Relaxed surfaces of SnBi4As3 (R3m)

Miller indices refer to the conventional cell with roughly a = 8.4 Å, c = 11.8 Å. A slab's termination, or an adsorbate's site, needn't be the most stable one. Unless it was free, the lattice is the bulk crystal's, which may come from another functional.

A (0001) slab (9 As, 12 Bi and 3 Sn atoms), relaxed in r2SCAN with the first 8 atoms held:
24
Lattice="8.4062 0 0 -4.2031 7.28 0 0 0 24.2714" pbc="T T F"
Bi 2.181 1.259 11.312
Bi 6.225 1.259 11.312
Bi 4.203 4.762 11.312
Sn 0 4.853 11.317
As -2.09 3.647 12.728
As 2.09 3.647 12.728
As 0 7.267 12.728
Bi 0 0 12.959
Bi -1.91 3.75 7.281
Bi 1.91 3.75 7.281
Bi 0 7.059 7.281
Sn 0 0 7.431
Bi 4.203 2.427 8.731
As 0 2.453 8.816
As -2.078 6.053 8.816
As 2.078 6.053 8.816
Sn 4.203 2.427 15.346
Bi 0 2.447 15.375
Bi -2.084 6.057 15.375
Bi 2.084 6.057 15.375
As 2.136 1.233 16.669
As 6.27 1.233 16.669
As 4.203 4.813 16.669
Bi 0 4.853 17.232

A (10-14) slab (12 As, 16 Bi and 4 Sn atoms), relaxed in r2SCAN with the first 12 atoms held:
32
Lattice="8.4062 0 0 0 10.5302 0 0 0 25.1572" pbc="T T F"
As 0 8.853 10.864
Bi 4.203 8.93 11.082
Sn 4.203 3.82 11.45
Bi 0 3.902 11.41
As 2.113 5.479 12.282
As 6.293 5.479 12.282
Bi 2.181 0.42 12.875
Bi 6.225 0.42 12.875
As 4.203 2.142 13.686
Bi 0 2.219 13.904
Bi 4.203 7.722 14.233
Sn 0 7.639 14.272
Bi 2.255 3.255 7.614
Bi 6.151 3.255 7.614
Bi 0 5.171 8.154
Sn 0 0.012 8.716
Bi 4.203 0.169 8.682
As 4.203 4.743 8.801
As 2.059 1.555 9.762
As 6.347 1.555 9.762
Bi 2.005 7.121 10.069
Bi 6.401 7.121 10.069
As 2.103 9.281 15.084
As 6.303 9.281 15.084
Bi 2.102 4.466 15.591
Bi 6.304 4.466 15.591
Sn 4.203 1.186 16.384
As 0 6.044 16.449
Bi 0 1.054 16.824
Bi 4.203 6.231 16.868
As 2.178 2.568 17.594
As 6.229 2.568 17.594

A (20-25) slab (18 As, 24 Bi and 6 Sn atoms), relaxed in r2SCAN with the first 24 atoms held:
48
Lattice="8.4062 0 0 -4.2031 14.6247 0 0 0 27.1279" pbc="T T F"
Bi 0 4.366 11.218
Sn 4.203 4.292 11.272
Bi -2.181 11.564 11.294
Bi 2.181 11.564 11.294
As 2.113 6.081 11.769
As 6.293 6.081 11.769
As 4.203 13.41 11.758
Bi 0 13.528 11.957
Bi 4.203 8.659 13.25
Bi 2.181 1.232 13.327
Bi 6.225 1.232 13.327
Sn 0 8.585 13.304
As 4.203 3.078 13.79
As -2.09 10.374 13.801
As 2.09 10.374 13.801
Bi 0 3.196 13.99
Sn 4.203 12.877 15.337
Bi 0 12.951 15.282
Bi 2.022 5.525 15.359
Bi 6.384 5.525 15.359
As 2.09 0.041 15.834
As 6.316 0.041 15.834
As 0 7.37 15.822
Bi 4.203 7.489 16.022
Bi 2.264 3.058 7.641
Bi 6.142 3.058 7.641
Bi 0 5.009 8.027
As 4.203 4.753 8.536
Bi 4.203 0.16 9.245
Sn 0 0.035 9.325
Bi -1.994 7.482 9.448
Bi 1.994 7.482 9.448
Bi 4.203 9.505 9.666
As 2.08 1.741 10.044
As 6.326 1.741 10.044
As 0 9.031 10.523
Sn 4.203 2.612 16.693
Bi 0 2.504 17.091
Bi -2.11 10.022 17.251
Bi 2.11 10.022 17.251
As 2.144 4.162 17.717
As 6.262 4.162 17.717
As 4.203 11.75 17.788
Bi 0 11.993 18.154
Sn 0 6.993 18.654
Bi 4.203 6.898 19.108
As -2.045 8.547 19.59
As 2.045 8.547 19.59
